Relaxed structures: bilayer Nb2GeTe4

The layers stand free in vacuum.

One layer alone (2 Ge, 4 Nb and 8 Te atoms), relaxed in r2SCAN+rVV10:
14
Lattice="6.4826 0.0004 0 0.0005 7.9378 0 0 0 25.92" pbc="T T F"
Te 0.355 2.064 14.667
Te 3.128 3.885 14.667
Te 6.369 6.033 14.667
Te 3.597 7.854 14.667
Nb 5.67 0.273 16.558
Nb 2.429 1.707 16.558
Ge 4.982 2.975 16.559
Nb 1.054 4.242 16.558
Nb 4.295 5.676 16.558
Ge 1.741 6.943 16.558
Te 0.355 2.064 18.45
Te 3.128 3.884 18.449
Te 6.369 6.034 18.449
Te 3.596 7.853 18.45
